Relaxed surfaces of NbNi5Zn2Sb2 (I4/mmm)

Miller indices refer to the conventional cell with roughly a = 4.0 Å, c = 18.1 Å. A slab's termination, or an adsorbate's site, needn't be the most stable one. Unless it was free, the lattice is the bulk crystal's, which may come from another functional.

A (001) slab (4 Nb, 20 Ni, 8 Sb and 8 Zn atoms), relaxed in r2SCAN:
40
Lattice="5.8965 0 0 0 5.8965 0 0 0 29.1704" pbc="T T F"
Sb 2.955 2.942 7.009
Zn 0.007 2.942 7.55
Sb 0.007 5.891 7.462
Zn 2.955 5.891 7.552
Ni 1.64 1.628 8.83
Ni 4.271 1.628 8.83
Ni 1.64 4.256 8.83
Ni 4.271 4.256 8.83
Ni 0.007 5.891 10.036
Nb 0.007 2.942 10.308
Nb 2.955 5.891 10.309
Ni 2.955 2.942 10.505
Ni 1.377 1.347 11.749
Ni 4.534 1.347 11.749
Ni 1.377 4.538 11.749
Ni 4.534 4.538 11.749
Zn 0.007 2.942 13.117
Sb 2.955 2.942 13.107
Zn 2.955 5.891 13.221
Sb 0.007 5.891 13.373
Sb 0.007 2.942 15.758
Zn 2.955 2.942 15.911
Zn 0.007 5.891 16.015
Sb 2.955 5.891 16.025
Ni 1.377 1.59 17.383
Ni 4.534 1.59 17.383
Ni 1.377 4.295 17.383
Ni 4.534 4.295 17.383
Ni 2.955 5.891 18.627
Nb 2.955 2.942 18.822
Nb 0.007 5.891 18.824
Ni 0.007 2.942 19.096
Ni 1.64 1.308 20.301
Ni 4.271 1.308 20.301
Ni 1.64 4.577 20.301
Ni 4.271 4.577 20.301
Zn 2.955 2.942 21.579
Zn 0.007 5.891 21.582
Sb 0.007 2.942 21.67
Sb 2.955 5.891 22.123
